Monoclinic Mg2MoN3 from first principles

This crystal was derived from Mg2WN3 (C2/c; itself a constructed crystal) by replacing W by Mo.

How was it computed?
The geometry is from r2SCAN (500 eV cutoff) under symmetry constraints. Values from the hybrid HSE06 and PBEsol follow a separate relaxation.

Computing times, on virtual CPUs of a shared AMD EPYC server
Method | k-points | One run
r2SCAN | 7×7×7 | 90 s on 1 CPU
PBEsol | 7×7×7 | 56 s on 1 CPU
r2SCAN (second run) | 7×7×7 | 50 s on 1 CPU
HSE06 | 7×7×7 | 61 s on 8 CPUs
PBEsol+DMFT (w2dynamics) | 8×6×6 | not given
One run is the wall time to compute the 12-atom cell from scratch, at fixed geometry with those k-points, plus any analysis of its bands, orbitals and charges, which differs between methods. DMFT's k-points and times are for primitive cells, which can have fewer atoms, and one run covers its bands and all the iterations of its loop.

A machine-learned potential finds that this structure, once disturbed, distorts and gains at least 15 meV per atom. HSE06 tends to make a metal's bands too wide and its moments too large, so a GGA is often nearer to measurement. The density of states is a broadened average over interpolated bands, and can be 20% or more from the value at the Fermi level itself.

Where are the atoms?
The crystal is monoclinic (C2/c). Its primitive cell in POSCAR format:
Mg2MoN3
1.0
4.7679 -3.0712 -0.0179
4.7679 3.0712 -0.0179
-2.5147 0 4.8236
N Mg Mo
6 4 2
Direct
0.8862 0.1138 0.75
0.1138 0.8862 0.25
0.7364 0.5839 0.5702
0.2636 0.4161 0.4298
0.4161 0.2636 0.9298
0.5839 0.7364 0.0702
0.0842 0.2473 0.5793
0.9158 0.7527 0.4207
0.7527 0.9158 0.9207
0.2473 0.0842 0.0793
0.5798 0.4202 0.75
0.4202 0.5798 0.25

What does the calculation predict?
Property | Method and value
Formation energy (eV/atom) | r2SCAN gives −0.907, HSE06 gives −0.728, PBEsol gives −0.818
Volume per atom (Å³) | r2SCAN gives 11.75, HSE06 gives 11.65, PBEsol gives 11.69
Density of states within 0.4 eV of E_F (states/eV per atom) | r2SCAN gives 0.16, HSE06 gives 0.10, PBEsol gives 0.17
Highest phonon at Γ (cm⁻¹) | PBEsol gives 785

It has no band gap in r2SCAN, and the states at the Fermi level are mainly Mo d and N p. It has none in HSE06 either. Dynamical mean-field theory (PBEsol+DMFT in w2dynamics; U = 3.7 eV and J = 0.53 eV on Mo d; a static U of 6 eV on N p) describes the paramagnet at 600 K. Such results depend on U and J, and some true Mott insulators stay metals. The paramagnet is a Fermi liquid. It has a mass enhancement of 1.1 and no large unscreened d moment.

What is known of its stability?
At 0 K, PBEsol finds it unstable, with imaginary vibration at the zone centre (down to 124i cm⁻¹).